Relaxed crystal structures

YSb3Se6 (P21/m), no spin, relaxed in r2SCAN+rVV10:
{"group": "P2_1/m", "cell": {"a": 11.04, "b": 4.036, "c": 12.824, "beta": 92.24}, "sites": [["Y", "2e", 0.025, 0.25, 0.1381], ["Sb", "2e", 0.1779, 0.25, 0.5557], ["Sb", "2e", 0.5148, 0.25, 0.3612], ["Sb", "2e", 0.6746, 0.25, 0.9531], ["Se", "2e", 0.1352, 0.25, 0.941], ["Se", "2e", 0.3365, 0.25, 0.7158], ["Se", "2e", 0.465, 0.25, 0.1217], ["Se", "2e", 0.6477, 0.25, 0.5387], ["Se", "2e", 0.8116, 0.25, 0.7882], ["Se", "2e", 0.9542, 0.25, 0.3602]]}

SbSiTe3 (R-3), relaxed in r2SCAN+D3:
{"group": "R-3", "cell": {"a": 7.199, "c": 21.643}, "sites": [["Sb", "6c", 0, 0, 0.1666], ["Si", "6c", 0, 0, 0.4468], ["Te", "18f", -0.0001, 0.332, 0.5903]]}
